Relaxed crystal structures

LuTaC2 (R-3m), relaxed in r2SCAN:
{"group": "R-3m", "cell": {"a": 3.252, "c": 16.303}, "sites": [["Lu", "3a", 0, 0, 0], ["Ta", "3b", 0, 0, 0.5], ["C", "6c", 0, 0, 0.242]]}

VCr2C2 (Cmc21), relaxed in r2SCAN:
{"group": "Cmc2_1", "cell": {"a": 2.868, "b": 9.322, "c": 6.911}, "sites": [["V", "4a", 0, 0.359, 0.07], ["Cr", "4a", 0, 0.3594, 0.4257], ["Cr", "4a", 0, 0.0964, 0.2477], ["C", "4a", 0, 0.0021, -0.0037], ["C", "4a", 0, 0.7378, 0.2498]]}

VCr2C2 (Cmc21), relaxed in PBEsol:
{"group": "Cmc2_1", "cell": {"a": 2.834, "b": 9.231, "c": 6.836}, "sites": [["V", "4a", 0, 0.3591, 0.07], ["Cr", "4a", 0, 0.3574, 0.4336], ["Cr", "4a", 0, 0.0973, 0.2496], ["C", "4a", 0, 0.004, -0.0035], ["C", "4a", 0, 0.7415, 0.2527]]}

Cr3AlC2 (P63/mmc), relaxed in r2SCAN:
{"group": "P6_3/mmc", "cell": {"a": 2.95, "c": 17.325}, "sites": [["Cr", "2a", 0, 0, 0], ["Cr", "4f", "1/3", "2/3", 0.1262], ["Al", "2b", 0, 0, 0.25], ["C", "4f", "1/3", "2/3", 0.5693]]}

CeNiBC (P4/nmm), relaxed in r2SCAN:
{"group": "P4/nmm", "origin": 2, "cell": {"a": 3.683, "c": 7.42}, "sites": [["Ce", "2c", 0.25, 0.25, 0.3239], ["Ni", "2a", 0.75, 0.25, 0], ["B", "2c", 0.25, 0.25, 0.8615], ["C", "2c", 0.25, 0.25, 0.6568]]}

Hf2TiC3 (Immm), relaxed in r2SCAN:
{"group": "Immm", "cell": {"a": 3.215, "b": 4.556, "c": 9.631}, "sites": [["Ti", "2a", 0, 0, 0], ["Hf", "4i", 0, 0, 0.3339], ["C", "2d", 0.5, 0, 0.5], ["C", "4j", 0.5, 0, 0.1612]]}
